Relaxed surfaces of Hf4FeC3 (P63/mmc)

Miller indices refer to the conventional cell with roughly a = 3.3 Å, c = 23.0 Å. A slab's termination, or an adsorbate's site, needn't be the most stable one. Unless it was free, the lattice is the bulk crystal's, which may come from another functional.

A (0001) slab (12 C, 4 Fe and 16 Hf atoms, net moment 3.5 μB), relaxed in r2SCAN with the first 18 atoms held:
32
Lattice="3.2705 0 0 0 5.6647 0 0 0 36.9506" pbc="T T F"
Hf 1.635 0.944 12.186
Hf 0 3.776 12.186
C 0 0 13.497
C 1.635 2.832 13.497
Hf 0 1.888 14.809
Hf 1.635 4.721 14.809
C 1.635 0.944 16.209
C 0 3.776 16.209
Hf 0 0 17.456
Hf 1.635 2.832 17.456
Fe 0 1.888 19.495
Fe 1.635 4.721 19.495
Hf 0 0 21.534
Hf 1.635 2.832 21.534
C 1.635 0.944 22.781
C 0 3.776 22.781
Hf 0 1.888 24.181
Hf 1.635 4.721 24.181
Fe 1.635 1.109 7.425
Fe 0 2.9 7.393
Hf 0 0.027 9.518
Hf 1.635 2.824 9.59
C 1.635 4.735 10.742
C 0 1.87 10.792
C 0 0 25.497
C 1.635 2.833 25.499
Hf 1.635 0.945 26.779
Hf 0 3.775 26.779
C 0 1.888 28.248
C 1.635 4.721 28.252
Hf 0 0 29.376
Hf 1.635 2.833 29.387

A (10-10) slab (24 C, 8 Fe and 32 Hf atoms), relaxed in r2SCAN with the first 40 atoms held:
64
Lattice="3.2705 0 0 0 23.99 0 0 0 31.0499" pbc="T T F"
Hf 1.635 1.312 12.221
Hf 1.635 10.683 12.221
C 1.635 14.707 12.221
C 1.635 21.278 12.221
C 0 2.712 13.165
C 0 9.283 13.165
Hf 0 13.307 13.165
Fe 0 17.992 13.165
Hf 0 22.678 13.165
C 1.635 0 14.109
Hf 1.635 3.958 14.109
Hf 1.635 8.037 14.109
C 1.635 11.995 14.109
Hf 1.635 15.953 14.109
Hf 1.635 20.032 14.109
Hf 0 1.312 15.053
Fe 0 5.997 15.053
Hf 0 10.683 15.053
C 0 14.707 15.053
C 0 21.278 15.053
C 1.635 2.712 15.997
C 1.635 9.283 15.997
Hf 1.635 13.307 15.997
Fe 1.635 17.992 15.997
Hf 1.635 22.678 15.997
C 0 0 16.941
Hf 0 3.958 16.941
Hf 0 8.037 16.941
C 0 11.995 16.941
Hf 0 15.953 16.941
Hf 0 20.032 16.941
Hf 1.635 1.312 17.885
Fe 1.635 5.997 17.885
Hf 1.635 10.683 17.885
C 1.635 14.707 17.885
C 1.635 21.278 17.885
C 0 2.712 18.829
C 0 9.283 18.829
Hf 0 13.307 18.829
Hf 0 22.678 18.829
Hf 1.635 15.976 8.654
Hf 1.635 20.009 8.654
C 0 14.654 9.369
Fe 0 17.992 9.429
C 0 21.331 9.369
Hf 1.635 13.316 10.417
Hf 1.635 22.669 10.417
C 0 0.043 11.234
C 0 11.952 11.234
Fe 1.635 17.992 11.226
Hf 0 15.885 11.331
Hf 0 20.1 11.331
Hf 1.635 3.89 19.719
Hf 1.635 8.105 19.719
Fe 0 5.997 19.824
C 1.635 12.038 19.816
C 1.635 23.947 19.816
Hf 0 1.321 20.633
Hf 0 10.674 20.633
Fe 1.635 5.997 21.621
C 1.635 2.659 21.681
C 1.635 9.336 21.681
Hf 0 3.981 22.396
Hf 0 8.014 22.396
